Relaxed structures from a DFT study of the gas-phase abstraction Ru(PhEt)(chd) + OH → Ru(cyclo[C(CH2CH2)CHCHCHCHCH])(chd) + H2O; PhEt: ethylbenzene, chd: 1,3-cyclohexadiene

They can include metastable forms and fragments. Learned potentials proposed many of the starting structures.

The reactants' complex (14 C, 19 H, 1 O and 1 Ru atoms, doublet), relaxed in ωB97X-D3(BJ):
35
pbc="F F F"
Ru 0.36 0.091 0.765
C -1.505 -1.684 -1.986
H -2.431 -2.052 -2.455
H -1.74 -1.332 -0.97
H -0.806 -2.527 -1.876
C -0.88 -0.558 -2.819
H -0.71 -0.913 -3.849
H -1.583 0.288 -2.891
C 0.433 -0.069 -2.249
C 0.516 1.152 -1.556
H -0.358 1.807 -1.514
C 1.737 1.567 -0.983
H 1.792 2.527 -0.463
C 2.885 0.782 -1.135
H 3.83 1.107 -0.693
C 2.814 -0.412 -1.855
H 3.705 -1.034 -1.972
C 1.602 -0.832 -2.395
H 1.55 -1.786 -2.928
C 0.345 1.512 2.293
H 1.199 2.174 2.463
C -0.687 1.85 1.375
H -0.66 2.779 0.8
C -1.586 0.769 1.088
H -2.25 0.909 0.224
C -2.169 -0.073 2.216
H -3.057 0.429 2.64
H -2.524 -1.025 1.79
C -1.102 -0.335 3.299
H -1.377 0.155 4.251
H -1.031 -1.412 3.517
C 0.261 0.178 2.839
H 1.118 -0.153 3.438
O 1.116 -1.667 0.402
H 1.197 -2.215 1.19
